Relaxed structures from a DFT study of an adlayer of PF3 on Ni/Si-terminated NiSi(010) (axes b < a < c)

They can include metastable forms and reference structures, such as a clean host or a free molecule. Learned potentials proposed many of the starting structures, and made any amorphous part.

A slab (F9Ni40P3Si40), relaxed in rev-vdW-DF2 with the first 32 atoms held:
92
Lattice="11.2008 0 0 -5.6004 10.3126 0 0 0 22.5" pbc="T T F"
Ni 1.742 0.04 6
Ni 7.342 0.04 6
Si -0.473 0.931 6
Si 5.128 0.931 6
Ni 1.058 2.618 6
Ni 6.659 2.618 6
Si 3.273 3.509 6
Si 8.873 3.509 6
Ni 1.742 5.196 6
Ni 7.343 5.196 6
Si -0.473 6.087 6
Si 5.128 6.087 6
Ni 1.058 7.774 6
Ni 6.659 7.774 6
Si -2.328 8.666 6
Si 3.273 8.666 6
Si 2.328 1.647 7.682
Si 7.928 1.647 7.682
Ni -1.058 2.538 7.682
Ni 4.542 2.538 7.682
Si 0.473 4.225 7.682
Si 6.073 4.225 7.682
Ni -1.742 5.117 7.682
Ni 3.858 5.117 7.682
Si -3.273 6.803 7.682
Si 2.328 6.803 7.682
Ni -1.058 7.695 7.682
Ni 4.542 7.695 7.682
Si 0.473 9.382 7.682
Si 6.073 9.382 7.682
Ni -1.742 10.273 7.682
Ni 3.858 10.273 7.682
Ni 7.39 0.043 9.341
Si 5.213 0.938 9.262
Ni 1.019 2.632 9.335
Si 3.222 3.548 9.311
Si -0.436 6.064 9.341
Ni 6.627 7.778 9.332
Si -2.411 8.661 9.276
Ni 1.696 0.067 9.366
Si 10.693 0.922 9.385
Ni 6.697 2.629 9.357
Si 8.886 3.496 9.367
Ni 1.74 5.219 9.391
Ni 7.344 5.208 9.399
Si 5.119 6.094 9.353
Ni 1.084 7.799 9.396
Si 3.297 8.674 9.366
Ni 4.53 2.538 10.85
Ni -1.748 10.309 10.797
Ni -1.073 7.726 10.858
Si 2.325 1.722 11.011
Si 6.052 4.198 11.012
Ni -1.735 5.105 11.02
Si -3.236 6.862 11.04
Si 0.425 9.491 11.007
Si 7.886 1.52 11.108
Ni -1.078 2.49 11.108
Si 0.483 4.137 11.099
Ni 3.89 5.145 11.061
Si 2.326 6.807 11.097
Ni 4.515 7.686 11.058
Si 6.138 9.284 11.072
Ni 3.91 10.23 11.186
Ni 1.94 0.074 12.498
Ni 6.532 2.589 12.538
Ni 7.343 5.248 12.506
Ni 0.897 7.881 12.472
Si -0.182 0.879 12.579
Si 4.905 0.902 12.636
Si 3.356 3.467 12.615
Si 8.665 3.474 12.572
Ni 1.739 5.184 12.591
Si -0.407 6.086 12.57
Si -2.161 8.67 12.643
Si 5.274 6.092 12.685
Ni 6.839 7.853 12.702
Si 3.041 8.669 12.725
Ni 7.12 0.074 12.863
Ni 1.196 2.635 12.86
P 4.113 7.307 14.288
F 5.65 8.353 14.306
F 2.788 6.261 14.488
P 7.542 0.508 14.881
P 0.775 2.986 14.908
F 8.965 1.085 15.283
F -0.558 3.728 15.334
F 6.653 1.544 15.675
F 1.788 3.826 15.773
F 0.654 1.746 15.876
F 4.173 7.473 15.865
F 1.882 9.649 15.938

A slab (F9Ni40P3Si40), relaxed in rev-vdW-DF2 with the first 32 atoms held:
92
Lattice="11.2008 0 0 -5.6004 10.3126 0 0 0 22.5" pbc="T T F"
Ni 1.742 0.04 6
Ni 7.342 0.04 6
Si -0.473 0.931 6
Si 5.128 0.931 6
Ni 1.058 2.618 6
Ni 6.659 2.618 6
Si 3.273 3.509 6
Si 8.873 3.509 6
Ni 1.742 5.196 6
Ni 7.343 5.196 6
Si -0.473 6.087 6
Si 5.128 6.087 6
Ni 1.058 7.774 6
Ni 6.659 7.774 6
Si -2.328 8.666 6
Si 3.273 8.666 6
Si 2.328 1.647 7.682
Si 7.928 1.647 7.682
Ni -1.058 2.538 7.682
Ni 4.542 2.538 7.682
Si 0.473 4.225 7.682
Si 6.073 4.225 7.682
Ni -1.742 5.117 7.682
Ni 3.858 5.117 7.682
Si -3.273 6.803 7.682
Si 2.328 6.803 7.682
Ni -1.058 7.695 7.682
Ni 4.542 7.695 7.682
Si 0.473 9.382 7.682
Si 6.073 9.382 7.682
Ni -1.742 10.273 7.682
Ni 3.858 10.273 7.682
Ni 7.369 0.048 9.343
Si 5.189 0.934 9.3
Ni 1.035 2.629 9.344
Si 3.227 3.519 9.313
Si -0.446 6.073 9.336
Si 5.14 6.116 9.336
Ni 6.648 7.789 9.341
Si -2.38 8.667 9.311
Ni 1.711 0.059 9.384
Si -0.488 0.932 9.367
Ni 6.683 2.631 9.365
Si 8.877 3.508 9.359
Ni 1.734 5.203 9.368
Ni 7.352 5.216 9.375
Ni 1.076 7.798 9.362
Si 3.293 8.681 9.366
Ni 4.528 2.551 10.911
Ni -1.05 7.712 10.914
Ni -1.741 10.304 10.887
Si 6.056 4.223 11.007
Ni -1.724 5.125 11.026
Ni 3.87 5.141 10.974
Si 2.295 6.781 11.042
Si 7.89 1.554 11.095
Si 2.322 1.703 11.053
Ni -1.078 2.521 11.077
Si 0.483 4.153 11.086
Si -3.256 6.85 11.073
Ni 4.521 7.696 11.087
Si 6.134 9.275 11.091
Si 0.463 9.441 11.052
Ni 3.888 10.262 11.106
Ni 1.856 0.048 12.538
Ni 6.567 2.628 12.547
Ni 7.321 5.244 12.544
Si -0.24 0.914 12.552
Si 5.015 0.92 12.641
Si 3.339 3.512 12.636
Si 8.698 3.499 12.579
Ni 1.755 5.201 12.58
Si -0.405 6.071 12.626
Si 5.213 6.053 12.64
Ni 0.981 7.82 12.556
Si 3.079 8.641 12.61
Si -2.223 8.651 12.633
Ni 7.206 0.074 12.849
Ni 6.769 7.801 12.841
Ni 1.17 2.654 12.857
P 7.631 0.506 14.88
P 0.781 3.025 14.908
P 6.36 8.178 14.889
F 9.017 1.163 15.286
F 5.025 8.926 15.315
F -0.572 3.705 15.372
F 6.687 1.488 15.681
F 1.773 3.95 15.718
F -3.829 9.056 15.725
F 0.767 1.807 15.913
F 6.247 6.971 15.903
F 2.037 9.641 15.931

A slab (F9Ni40P3Si40), relaxed in rev-vdW-DF2 with the first 32 atoms held:
92
Lattice="11.2008 0 0 -5.6004 10.3126 0 0 0 22.5" pbc="T T F"
Ni 1.742 0.04 6
Ni 7.342 0.04 6
Si -0.473 0.931 6
Si 5.128 0.931 6
Ni 1.058 2.618 6
Ni 6.659 2.618 6
Si 3.273 3.509 6
Si 8.873 3.509 6
Ni 1.742 5.196 6
Ni 7.343 5.196 6
Si -0.473 6.087 6
Si 5.128 6.087 6
Ni 1.058 7.774 6
Ni 6.659 7.774 6
Si -2.328 8.666 6
Si 3.273 8.666 6
Si 2.328 1.647 7.682
Si 7.928 1.647 7.682
Ni -1.058 2.538 7.682
Ni 4.542 2.538 7.682
Si 0.473 4.225 7.682
Si 6.073 4.225 7.682
Ni -1.742 5.117 7.682
Ni 3.858 5.117 7.682
Si -3.273 6.803 7.682
Si 2.328 6.803 7.682
Ni -1.058 7.695 7.682
Ni 4.542 7.695 7.682
Si 0.473 9.382 7.682
Si 6.073 9.382 7.682
Ni -1.742 10.273 7.682
Ni 3.858 10.273 7.682
Si -0.458 0.945 9.341
Si 5.162 0.921 9.324
Ni 1.044 2.633 9.339
Ni 6.664 2.632 9.335
Si 3.23 3.517 9.322
Si 5.152 6.114 9.327
Ni 1.058 7.786 9.339
Ni 6.665 7.792 9.337
Ni 7.348 0.04 9.368
Ni 1.737 0.056 9.392
Si 8.875 3.52 9.354
Ni 1.724 5.213 9.389
Ni 7.351 5.217 9.371
Si -0.465 6.091 9.351
Si -2.339 8.669 9.353
Si 3.266 8.661 9.356
Ni 4.531 2.54 10.937
Ni 3.86 5.145 10.948
Si 7.904 1.646 11.04
Si 6.051 4.214 11.001
Ni -1.725 5.123 11.044
Ni -1.05 7.69 11.03
Ni 4.538 7.688 11.049
Ni -1.727 10.307 10.99
Ni 3.872 10.296 10.991
Si 2.319 1.698 11.073
Ni -1.08 2.537 11.066
Si 0.5 4.133 11.078
Si -3.294 6.823 11.083
Si 2.298 6.843 11.079
Si 0.481 9.335 11.065
Si 6.091 9.308 11.063
Ni 1.746 0.073 12.545
Ni 1.789 5.194 12.55
Ni 7.317 0.079 12.575
Si -0.37 0.909 12.606
Ni 6.601 2.663 12.577
Si 3.341 3.502 12.642
Si 8.73 3.487 12.643
Ni 7.301 5.221 12.559
Si -0.332 6.046 12.581
Si 5.175 6.013 12.638
Si -2.379 8.684 12.588
Si 3.228 8.703 12.622
Si 5.165 0.929 12.654
Ni 1.141 2.644 12.849
Ni 1.085 7.81 12.844
Ni 6.675 7.793 12.832
P 0.761 2.983 14.913
P 6.374 8.047 14.919
P 0.754 8.054 14.927
F -0.485 3.842 15.388
F -0.697 8.279 15.523
F 4.958 8.427 15.523
F -3.968 9.124 15.692
F 1.488 9.214 15.707
F 1.866 3.717 15.769
F 0.535 1.749 15.876
F 6.684 6.819 15.863
F 1.189 6.861 15.867

A slab (F12Ni40P4Si40), relaxed in rev-vdW-DF2 with the first 32 atoms held:
96
Lattice="11.2008 0 0 -5.6004 10.3126 0 0 0 22.5" pbc="T T F"
Ni 1.742 0.04 6
Ni 7.342 0.04 6
Si -0.473 0.931 6
Si 5.128 0.931 6
Ni 1.058 2.618 6
Ni 6.659 2.618 6
Si 3.273 3.509 6
Si 8.873 3.509 6
Ni 1.742 5.196 6
Ni 7.343 5.196 6
Si -0.473 6.087 6
Si 5.128 6.087 6
Ni 1.058 7.774 6
Ni 6.659 7.774 6
Si -2.328 8.666 6
Si 3.273 8.666 6
Si 2.328 1.647 7.682
Si 7.928 1.647 7.682
Ni -1.058 2.538 7.682
Ni 4.542 2.538 7.682
Si 0.473 4.225 7.682
Si 6.073 4.225 7.682
Ni -1.742 5.117 7.682
Ni 3.858 5.117 7.682
Si -3.273 6.803 7.682
Si 2.328 6.803 7.682
Ni -1.058 7.695 7.682
Ni 4.542 7.695 7.682
Si 0.473 9.382 7.682
Si 6.073 9.382 7.682
Ni -1.742 10.273 7.682
Ni 3.858 10.273 7.682
Ni 7.39 0.04 9.327
Si 5.224 0.952 9.255
Ni 1.02 2.632 9.331
Si 3.224 3.551 9.308
Si 5.135 6.089 9.345
Ni 6.635 7.772 9.346
Si -2.407 8.643 9.288
Ni 1.702 0.062 9.361
Si 10.698 0.922 9.379
Ni 6.712 2.647 9.387
Si 8.891 3.51 9.364
Ni 1.729 5.217 9.392
Ni 7.35 5.211 9.368
Si -0.455 6.063 9.351
Ni 1.075 7.793 9.401
Si 3.294 8.673 9.36
Ni 3.851 0.001 10.771
Ni 4.548 2.562 10.843
Ni -1.082 7.709 10.892
Si 2.344 1.734 10.999
Ni 3.899 5.145 11.04
Ni 4.525 7.692 11.042
Si 0.417 9.489 10.999
Si 7.879 1.48 11.101
Ni -1.073 2.489 11.105
Si 0.501 4.115 11.103
Si 6.099 4.253 11.071
Ni -1.758 5.094 11.066
Si -3.265 6.795 11.084
Si 2.342 6.811 11.084
Si 6.146 9.296 11.068
Ni 3.926 10.229 11.181
Ni 1.946 0.095 12.492
Ni 6.527 2.566 12.513
Si 8.63 3.433 12.515
Si -0.34 6.079 12.528
Ni 0.921 7.887 12.458
Si -0.182 0.888 12.584
Si 4.884 0.897 12.626
Si 3.389 3.462 12.621
Ni 1.778 5.171 12.573
Si -2.18 8.702 12.614
Si 5.237 6.108 12.658
Ni 6.822 7.848 12.691
Si 3.05 8.685 12.712
Ni 7.103 0.069 12.867
Ni 1.223 2.629 12.858
Ni 7.319 5.218 12.854
P 4.104 7.336 14.289
F 5.652 8.389 14.281
F 2.792 6.292 14.513
P 7.504 0.498 14.89
P 0.827 2.975 14.908
P 7.746 5.47 14.918
F 8.892 1.153 15.293
F -0.489 3.746 15.336
F -2.167 6.255 15.394
F 6.555 1.472 15.689
F 1.859 3.792 15.772
F 7.93 4.178 15.808
F 6.695 6.194 15.844
F 0.678 1.738 15.876
F 4.153 7.564 15.857
F 1.914 9.631 15.941

A slab (F12Ni40P4Si40), relaxed in rev-vdW-DF2 with the first 32 atoms held:
96
Lattice="11.2008 0 0 -5.6004 10.3126 0 0 0 22.5" pbc="T T F"
Ni 1.742 0.04 6
Ni 7.342 0.04 6
Si -0.473 0.931 6
Si 5.128 0.931 6
Ni 1.058 2.618 6
Ni 6.659 2.618 6
Si 3.273 3.509 6
Si 8.873 3.509 6
Ni 1.742 5.196 6
Ni 7.343 5.196 6
Si -0.473 6.087 6
Si 5.128 6.087 6
Ni 1.058 7.774 6
Ni 6.659 7.774 6
Si -2.328 8.666 6
Si 3.273 8.666 6
Si 2.328 1.647 7.682
Si 7.928 1.647 7.682
Ni -1.058 2.538 7.682
Ni 4.542 2.538 7.682
Si 0.473 4.225 7.682
Si 6.073 4.225 7.682
Ni -1.742 5.117 7.682
Ni 3.858 5.117 7.682
Si -3.273 6.803 7.682
Si 2.328 6.803 7.682
Ni -1.058 7.695 7.682
Ni 4.542 7.695 7.682
Si 0.473 9.382 7.682
Si 6.073 9.382 7.682
Ni -1.742 10.273 7.682
Ni 3.858 10.273 7.682
Ni 7.369 0.049 9.345
Si -0.477 0.945 9.348
Si 5.184 0.938 9.3
Si 3.242 3.54 9.321
Si 8.863 3.49 9.345
Si -0.412 6.066 9.31
Ni 6.63 7.777 9.328
Si -2.398 8.681 9.291
Ni 1.704 0.067 9.401
Ni 1.047 2.647 9.363
Ni 6.676 2.628 9.359
Ni 1.75 5.205 9.36
Ni 7.337 5.211 9.36
Si 5.104 6.1 9.366
Ni 1.093 7.793 9.387
Si 3.286 8.661 9.362
Ni -1.049 7.714 10.838
Ni 3.862 0.006 10.896
Ni 4.525 2.569 10.915
Ni -1.725 5.115 10.935
Si 6.099 4.206 11.019
Si -3.243 6.848 11.032
Si 0.448 9.461 11.046
Si 7.89 1.568 11.105
Si 2.314 1.712 11.064
Ni -1.059 2.533 11.059
Si 0.497 4.21 11.134
Ni 3.877 5.12 11.087
Si 2.249 6.688 11.11
Ni 4.49 7.675 11.12
Si 6.137 9.212 11.094
Ni 3.866 10.262 11.057
Si -0.222 0.865 12.441
Ni 1.869 0.014 12.507
Ni 7.419 5.241 12.539
Ni 0.902 7.803 12.527
Si 2.992 8.69 12.509
Si 4.997 0.984 12.646
Ni 6.604 2.643 12.571
Si 8.774 3.483 12.618
Si -0.568 6.074 12.638
Si 5.339 6.069 12.592
Si -2.17 8.63 12.601
Si 3.268 3.459 12.676
Ni 7.159 0.082 12.88
Ni 1.085 2.638 12.868
Ni 1.672 5.206 12.867
Ni 6.845 7.789 12.858
P 2.237 5.851 14.826
P 0.486 2.59 14.917
P 6.566 8.161 14.925
P 7.269 0.269 14.998
F 3.465 6.851 15.01
F -0.72 1.652 15.36
F 5.35 9.043 15.418
F 7.406 1.683 15.692
F 0 3.875 15.709
F 1.204 6.641 15.72
F -3.491 8.916 15.711
F 0.375 10.094 15.762
F 2.715 4.803 15.914
F 6.384 6.955 15.929
F 2.732 9.804 15.866
F 1.546 2.067 15.96

A slab (F12Ni40P4Si40), relaxed in rev-vdW-DF2 with the first 32 atoms held:
96
Lattice="11.2008 0 0 -5.6004 10.3126 0 0 0 22.5" pbc="T T F"
Ni 1.742 0.04 6
Ni 7.342 0.04 6
Si -0.473 0.931 6
Si 5.128 0.931 6
Ni 1.058 2.618 6
Ni 6.659 2.618 6
Si 3.273 3.509 6
Si 8.873 3.509 6
Ni 1.742 5.196 6
Ni 7.343 5.196 6
Si -0.473 6.087 6
Si 5.128 6.087 6
Ni 1.058 7.774 6
Ni 6.659 7.774 6
Si -2.328 8.666 6
Si 3.273 8.666 6
Si 2.328 1.647 7.682
Si 7.928 1.647 7.682
Ni -1.058 2.538 7.682
Ni 4.542 2.538 7.682
Si 0.473 4.225 7.682
Si 6.073 4.225 7.682
Ni -1.742 5.117 7.682
Ni 3.858 5.117 7.682
Si -3.273 6.803 7.682
Si 2.328 6.803 7.682
Ni -1.058 7.695 7.682
Ni 4.542 7.695 7.682
Si 0.473 9.382 7.682
Si 6.073 9.382 7.682
Ni -1.742 10.273 7.682
Ni 3.858 10.273 7.682
Ni 7.374 0.046 9.342
Si 5.197 0.935 9.284
Si -0.476 0.951 9.349
Si 3.233 3.543 9.311
Si -0.421 6.06 9.324
Ni 6.629 7.778 9.335
Si -2.403 8.668 9.287
Ni 1.704 0.063 9.387
Ni 6.686 2.633 9.357
Ni 1.041 2.652 9.361
Si 8.876 3.5 9.355
Ni 1.744 5.208 9.367
Ni 7.344 5.213 9.362
Si 5.104 6.106 9.369
Ni 1.091 7.789 9.393
Si 3.288 8.659 9.363
Ni -1.06 7.708 10.849
Ni 4.533 2.556 10.873
Ni -1.747 10.309 10.856
Si 2.317 1.702 11.04
Si 6.083 4.217 11.009
Ni -1.714 5.113 10.982
Si -3.247 6.841 11.042
Si 0.428 9.467 11.031
Si 7.883 1.564 11.098
Ni -1.057 2.537 11.082
Ni 3.87 5.117 11.067
Si 2.249 6.69 11.12
Ni 4.489 7.689 11.128
Si 6.134 9.236 11.096
Ni 3.88 10.275 11.051
Si 0.52 4.197 11.161
Ni 1.88 0.026 12.508
Si -0.233 0.876 12.489
Ni 7.384 5.24 12.538
Ni 0.891 7.824 12.516
Si 2.971 8.723 12.486
Si 4.937 0.963 12.649
Ni 6.57 2.633 12.554
Si 8.731 3.48 12.605
Si 5.298 6.067 12.613
Si -2.183 8.635 12.605
Si 3.32 3.421 12.65
Si -0.507 6.065 12.654
Ni 6.823 7.793 12.847
Ni 7.116 0.097 12.869
Ni 1.15 2.607 12.876
Ni 1.733 5.191 12.884
P 2.376 5.831 14.836
P 7.433 0.501 14.923
P 6.48 8.099 14.918
P 0.734 2.577 14.964
F 2.96 7.295 15.06
F 5.188 8.872 15.404
F 8.857 0.937 15.454
F 6.585 1.634 15.628
F -0.465 3.417 15.564
F 3.538 5.085 15.609
F 0.402 1.202 15.666
F -3.65 8.898 15.759
F 6.351 6.849 15.877
F 1.858 3.019 15.983
F 1.305 5.88 15.994
F 1.543 9.668 15.967

A slab (F12Ni40P4Si40), relaxed in rev-vdW-DF2 with the first 32 atoms held:
96
Lattice="11.2008 0 0 -5.6004 10.3126 0 0 0 22.5" pbc="T T F"
Ni 1.742 0.04 6
Ni 7.342 0.04 6
Si -0.473 0.931 6
Si 5.128 0.931 6
Ni 1.058 2.618 6
Ni 6.659 2.618 6
Si 3.273 3.509 6
Si 8.873 3.509 6
Ni 1.742 5.196 6
Ni 7.343 5.196 6
Si -0.473 6.087 6
Si 5.128 6.087 6
Ni 1.058 7.774 6
Ni 6.659 7.774 6
Si -2.328 8.666 6
Si 3.273 8.666 6
Si 2.328 1.647 7.682
Si 7.928 1.647 7.682
Ni -1.058 2.538 7.682
Ni 4.542 2.538 7.682
Si 0.473 4.225 7.682
Si 6.073 4.225 7.682
Ni -1.742 5.117 7.682
Ni 3.858 5.117 7.682
Si -3.273 6.803 7.682
Si 2.328 6.803 7.682
Ni -1.058 7.695 7.682
Ni 4.542 7.695 7.682
Si 0.473 9.382 7.682
Si 6.073 9.382 7.682
Ni -1.742 10.273 7.682
Ni 3.858 10.273 7.682
Ni 7.374 0.046 9.342
Si 5.198 0.935 9.283
Si -0.476 0.951 9.349
Si 3.232 3.543 9.31
Si -0.422 6.06 9.325
Ni 6.629 7.778 9.335
Si -2.404 8.668 9.287
Ni 1.703 0.063 9.387
Ni 6.686 2.633 9.357
Ni 1.041 2.652 9.361
Si 8.876 3.5 9.355
Ni 1.743 5.208 9.367
Ni 7.344 5.213 9.362
Si 5.103 6.106 9.369
Ni 1.091 7.789 9.393
Si 3.288 8.659 9.363
Ni -1.06 7.708 10.849
Ni 4.533 2.556 10.871
Ni -1.748 10.309 10.854
Si 2.317 1.703 11.039
Si 6.083 4.217 11.009
Ni -1.714 5.113 10.982
Si -3.247 6.841 11.043
Si 0.428 9.467 11.031
Si 7.883 1.563 11.099
Ni -1.058 2.537 11.082
Ni 3.87 5.117 11.067
Si 2.248 6.69 11.121
Ni 4.488 7.689 11.128
Si 6.134 9.236 11.095
Ni 3.88 10.275 11.053
Si 0.52 4.196 11.162
Ni 1.881 0.026 12.508
Si -0.231 0.878 12.488
Ni 7.383 5.24 12.538
Ni 0.89 7.825 12.517
Si 2.969 8.725 12.485
Si 4.934 0.962 12.648
Ni 6.568 2.632 12.553
Si 3.322 3.419 12.65
Si 8.729 3.481 12.603
Si 5.298 6.067 12.612
Si -2.182 8.635 12.606
Si -0.506 6.065 12.655
Ni 6.822 7.794 12.846
Ni 7.113 0.098 12.87
Ni 1.151 2.608 12.876
Ni 1.735 5.191 12.885
P 2.385 5.831 14.834
P 7.44 0.521 14.919
P 6.454 8.122 14.908
P 0.735 2.59 14.963
F 2.978 7.292 15.05
F 8.848 1.037 15.421
F 5.164 8.919 15.362
F 6.545 1.612 15.631
F -0.452 3.449 15.56
F 3.546 5.083 15.605
F 0.388 1.224 15.675
F -3.68 8.918 15.758
F 6.29 6.888 15.882
F 1.866 3.024 15.979
F 1.318 5.89 15.995
F 1.633 9.682 15.977

A slab (F15Ni40P5Si40), relaxed in rev-vdW-DF2 with the first 32 atoms held:
100
Lattice="11.2008 0 0 -5.6004 10.3126 0 0 0 22.5" pbc="T T F"
Ni 1.742 0.04 6
Ni 7.342 0.04 6
Si -0.473 0.931 6
Si 5.128 0.931 6
Ni 1.058 2.618 6
Ni 6.659 2.618 6
Si 3.273 3.509 6
Si 8.873 3.509 6
Ni 1.742 5.196 6
Ni 7.343 5.196 6
Si -0.473 6.087 6
Si 5.128 6.087 6
Ni 1.058 7.774 6
Ni 6.659 7.774 6
Si -2.328 8.666 6
Si 3.273 8.666 6
Si 2.328 1.647 7.682
Si 7.928 1.647 7.682
Ni -1.058 2.538 7.682
Ni 4.542 2.538 7.682
Si 0.473 4.225 7.682
Si 6.073 4.225 7.682
Ni -1.742 5.117 7.682
Ni 3.858 5.117 7.682
Si -3.273 6.803 7.682
Si 2.328 6.803 7.682
Ni -1.058 7.695 7.682
Ni 4.542 7.695 7.682
Si 0.473 9.382 7.682
Si 6.073 9.382 7.682
Ni -1.742 10.273 7.682
Ni 3.858 10.273 7.682
Ni 7.375 0.044 9.32
Si 5.176 0.939 9.294
Si 3.212 3.53 9.306
Si -0.434 6.045 9.332
Si 5.143 6.101 9.335
Si -2.413 8.683 9.27
Ni 1.707 0.074 9.356
Si -0.498 0.917 9.386
Ni 1.026 2.622 9.355
Ni 6.706 2.629 9.389
Si 8.891 3.497 9.364
Ni 1.739 5.215 9.381
Ni 7.356 5.203 9.352
Ni 1.089 7.799 9.391
Ni 6.64 7.79 9.363
Si 3.308 8.694 9.369
Ni -1.067 7.703 10.794
Ni 4.534 2.565 10.851
Ni -1.781 10.296 10.895
Si 6.09 4.249 11.045
Ni 3.885 5.146 11.004
Ni 4.544 7.708 11.046
Si 0.422 9.497 10.996
Si 7.899 1.476 11.096
Si 2.309 1.673 11.076
Ni -1.048 2.487 11.104
Si 0.506 4.139 11.101
Ni -1.746 5.084 11.057
Si -3.279 6.745 11.055
Si 2.351 6.824 11.066
Si -5 9.342 11.126
Ni 3.961 10.238 11.211
Ni 0.917 7.894 12.438
Ni 6.561 2.593 12.501
Si 8.66 3.434 12.518
Si -0.384 6.121 12.531
Si -2.212 8.546 12.526
Si -0.159 0.888 12.634
Si 4.945 0.971 12.609
Si 3.375 3.503 12.608
Ni 1.765 5.21 12.575
Si 5.203 6.07 12.639
Ni 6.802 7.797 12.661
Si 3.053 8.684 12.705
Ni 7.296 5.192 12.848
Ni 2.052 0.068 12.866
Ni 7.115 0.076 12.868
Ni 1.203 2.658 12.883
P 4.075 7.302 14.271
F 5.638 8.3 14.295
F 2.737 6.27 14.47
P 7.445 0.434 14.919
P 0.677 3.263 14.858
P 7.612 5.399 14.938
P 2.57 0.053 14.967
F -0.539 4.259 15.075
F 8.823 1.048 15.4
F -2.494 6.378 15.522
F -1.839 9.451 15.476
F 3.043 1.389 15.678
F 6.479 1.405 15.704
F 1.728 3.996 15.765
F 7.973 4.119 15.79
F 6.399 5.88 15.827
F 4.091 7.522 15.84
F 0.212 2.175 15.906
F 1.781 9.534 15.928
F -4.099 9.918 16.03

A slab (F15Ni40P5Si40), relaxed in rev-vdW-DF2 with the first 32 atoms held:
100
Lattice="11.2008 0 0 -5.6004 10.3126 0 0 0 22.5" pbc="T T F"
Ni 1.742 0.04 6
Ni 7.342 0.04 6
Si -0.473 0.931 6
Si 5.128 0.931 6
Ni 1.058 2.618 6
Ni 6.659 2.618 6
Si 3.273 3.509 6
Si 8.873 3.509 6
Ni 1.742 5.196 6
Ni 7.343 5.196 6
Si -0.473 6.087 6
Si 5.128 6.087 6
Ni 1.058 7.774 6
Ni 6.659 7.774 6
Si -2.328 8.666 6
Si 3.273 8.666 6
Si 2.328 1.647 7.682
Si 7.928 1.647 7.682
Ni -1.058 2.538 7.682
Ni 4.542 2.538 7.682
Si 0.473 4.225 7.682
Si 6.073 4.225 7.682
Ni -1.742 5.117 7.682
Ni 3.858 5.117 7.682
Si -3.273 6.803 7.682
Si 2.328 6.803 7.682
Ni -1.058 7.695 7.682
Ni 4.542 7.695 7.682
Si 0.473 9.382 7.682
Si 6.073 9.382 7.682
Ni -1.742 10.273 7.682
Ni 3.858 10.273 7.682
Ni 7.377 0.039 9.326
Si -0.463 0.947 9.335
Si 5.205 0.95 9.278
Si 3.235 3.546 9.308
Si 8.875 3.516 9.342
Ni 7.343 5.217 9.347
Si -0.439 6.053 9.337
Si -2.41 8.651 9.287
Ni 1.706 0.063 9.387
Ni 6.7 2.646 9.399
Ni 1.046 2.654 9.36
Ni 1.735 5.207 9.36
Si 5.117 6.108 9.359
Ni 1.081 7.785 9.393
Ni 6.632 7.774 9.354
Si 3.293 8.654 9.362
Ni -1.756 10.308 10.814
Ni 4.538 2.581 10.877
Ni -1.079 7.694 10.866
Si 2.341 1.733 11.041
Ni -1.745 5.1 11.02
Ni 3.874 5.136 11.034
Si 0.409 9.461 11.017
Si 7.85 1.458 11.105
Ni -1.04 2.534 11.052
Si 6.11 4.273 11.062
Si 2.252 6.702 11.1
Si -3.285 6.782 11.097
Ni 4.494 7.693 11.129
Si 6.15 9.238 11.106
Ni 3.922 10.267 11.053
Si 0.536 4.189 11.165
Si 8.641 3.413 12.435
Ni 1.915 0.049 12.5
Si -0.186 0.925 12.458
Ni 6.532 2.585 12.511
Ni 0.901 7.833 12.506
Si 2.961 8.744 12.468
Si 4.883 0.93 12.635
Si -0.489 6.081 12.626
Si 5.256 6.059 12.638
Si -2.19 8.644 12.603
Si 3.366 3.484 12.666
Ni 7.055 0.068 12.901
Ni 1.205 2.634 12.904
Ni 1.728 5.217 12.867
Ni 7.389 5.211 12.86
Ni 6.792 7.788 12.859
P 2.269 5.933 14.82
P 6.238 8.42 14.817
P 7.945 5.142 14.922
P 7.338 0.463 14.96
P 1.03 2.513 15.029
F 3.243 7.186 14.968
F 4.934 9.315 14.97
F -2.141 4.115 15.394
F 8.623 1.238 15.453
F 6.259 1.338 15.712
F 0.111 1.441 15.728
F -2.692 6.393 15.713
F -3.969 9.315 15.655
F 2.371 2.167 15.785
F 1.132 6.468 15.771
F 0.579 3.738 15.925
F 6.826 4.704 15.942
F 3.041 5.019 15.856
F 5.88 7.39 15.963
F 1.79 9.58 15.99
